Relaxed point defects in SrGeO3 (P-1)

Each is one defect in a periodic cell, named by the atoms that it adds and removes. Nearby atoms may have rearranged, and its site needn't be the most stable one. Unless it was free, the lattice is the bulk crystal's, which may come from another functional.

One interstitial H atom (Ge30HO90Sr30, charge +1), loosely relaxed in r2SCAN:
151
Lattice="-10.3155 7.6233 -0.0105 -7.3511 -7.8044 7.5086 7.2075 -0.3456 15.0223" pbc="T T T"
O -3.964 2.069 1.31
Sr -2.001 0.452 1.708
O -10.34 6.642 1.935
Ge -7.793 2.917 2.041
Sr -5.052 1.819 3.513
O -7.043 3.468 3.527
O -6.094 -0.542 3.562
O -3.046 0.364 3.947
Sr -4.101 -2.001 3.988
O -12.415 3.97 3.987
O -3.897 3.984 3.981
Sr -5.891 5.613 4.002
Ge -10.656 0.225 5.438
Ge -2.155 0.233 5.447
O -8.152 -2.9 5.531
O -9.062 0.875 5.538
O -0.546 0.87 5.514
Ge -11.659 4.556 5.452
O -9.947 4.698 5.523
Sr -6.337 -4.515 5.706
Sr -8.105 3.085 5.734
O -2.161 -1.521 5.848
Sr 1.346 -0.662 5.821
Sr -7.143 -0.64 5.796
O -10.688 -1.511 5.856
O -14.39 1.64 5.86
O -5.862 1.645 5.959
O -5.151 -2.25 6.201
O -6.977 5.365 6.214
O -11.671 0.819 6.826
O -3.161 0.814 6.81
O -3.798 3.584 6.839
O -10.495 -4.044 6.857
Ge -13.042 1.958 6.878
O -12.299 3.576 6.851
Ge -4.552 1.954 7.062
Ge -13.713 -2.308 7.932
Ge -5.221 -2.287 7.943
Ge -7.079 5.313 7.959
O -5.922 -3.945 8.177
O -6.624 -1.172 8.212
O 1.853 -1.165 8.225
O -15.048 -1.096 8.198
O -7.866 3.693 8.173
O -13.447 1.829 8.645
H -14.436 1.586 8.684
O -4.651 1.903 8.805
O -12.406 -2.008 9.046
O -3.911 -1.989 9.051
O -5.764 5.62 9.055
O -5.611 -6.408 9.198
Sr -11.122 0.223 9.224
Sr -2.645 0.34 9.24
O -7.692 1.158 9.176
O 0.876 1.181 9.196
Sr -10.138 -3.496 9.3
Sr -1.689 -3.378 9.3
Sr -3.505 4.186 9.283
O -8.268 -5.128 9.473
O -9.24 -1.257 9.495
O -0.747 -1.208 9.524
O -10.234 2.545 9.461
O -1.65 2.594 9.502
Ge -8.508 2.722 9.54
Ge -6.567 -4.888 9.559
Ge -16.075 -0.568 9.566
Ge -7.642 -0.59 9.57
Ge 0.862 -0.565 9.593
Ge 0.068 2.747 9.561
Sr -5.733 1.66 11.008
O -7.759 3.284 11.021
O -5.854 -4.352 11.065
O -15.226 -0.706 11.087
O -6.744 -0.725 11.063
O 1.761 -0.713 11.085
Sr -3.882 -5.976 11.265
O -12.199 0.201 11.441
O -2.735 -3.811 11.49
Sr -4.743 -2.151 11.515
O -3.717 0.212 11.46
O 4.804 0.201 11.467
O -4.576 3.811 11.485
Sr -6.567 5.452 11.5
Ge -11.307 0.054 12.949
Ge -2.803 0.069 12.947
Ge -10.507 -3.258 12.976
Ge -1.998 -3.244 12.986
O -8.791 -3.09 13.013
O -0.282 -3.095 13.028
Ge 5.708 0.063 12.957
O -9.706 0.699 13.003
O -1.194 0.701 13.009
Ge -3.815 4.369 12.962
O -2.095 4.517 13.01
Sr -8.762 2.916 13.249
Sr -0.252 2.915 13.248
Sr -6.978 -4.704 13.27
O -11.325 -1.695 13.334
O -2.815 -1.686 13.333
Sr -7.797 -0.818 13.296
Sr 0.71 -0.821 13.314
O -4.611 5.937 13.335
O -6.507 1.475 13.464
O 1.995 1.472 13.494
O -4.726 -6.164 13.551
O -5.81 -2.427 13.713
O 2.702 -2.425 13.725
O -12.331 0.643 14.301
O -3.803 0.648 14.316
O 4.705 0.649 14.324
O -4.446 3.422 14.349
O -2.654 -4.214 14.352
Ge -3.392 -5.842 14.628
Ge -5.191 1.789 14.56
Ge 3.312 1.781 14.586
Ge -5.893 -2.464 15.458
Ge 2.615 -2.473 15.468
O -6.639 -4.096 15.695
O 1.859 -4.101 15.692
O -7.289 -1.332 15.706
O 1.23 -1.331 15.732
O 0.041 3.551 15.691
O -5.275 1.751 16.304
O -3.465 -5.887 16.363
O 3.932 -2.169 16.569
O -4.584 -2.144 16.56
Sr -11.812 0.116 16.738
Sr -3.294 0.147 16.736
O -8.307 0.991 16.675
O 0.225 1.01 16.694
Sr -2.336 -3.597 16.81
Sr -4.123 4.035 16.783
O -0.516 -5.226 17.013
O -9.91 -1.405 17.012
O -1.392 -1.378 17.025
O -2.303 2.419 17.015
Ge 1.2 -5.066 17.055
Ge -8.306 -0.762 17.067
Ge 0.216 -0.743 17.088
Sr -6.374 1.476 18.447
O 1.955 -4.509 18.537
Sr -4.544 -6.146 18.56
O -6.536 -4.507 18.556
O -7.397 -0.899 18.557
O -3.402 -3.967 19.016
Sr -5.397 -2.342 19.001
O -4.371 0.054 18.989
O -0.034 -7.099 20.54
Ge -2.662 -3.418 20.505
Sr -8.466 -1.039 20.77
O -6.447 -2.604 21.213
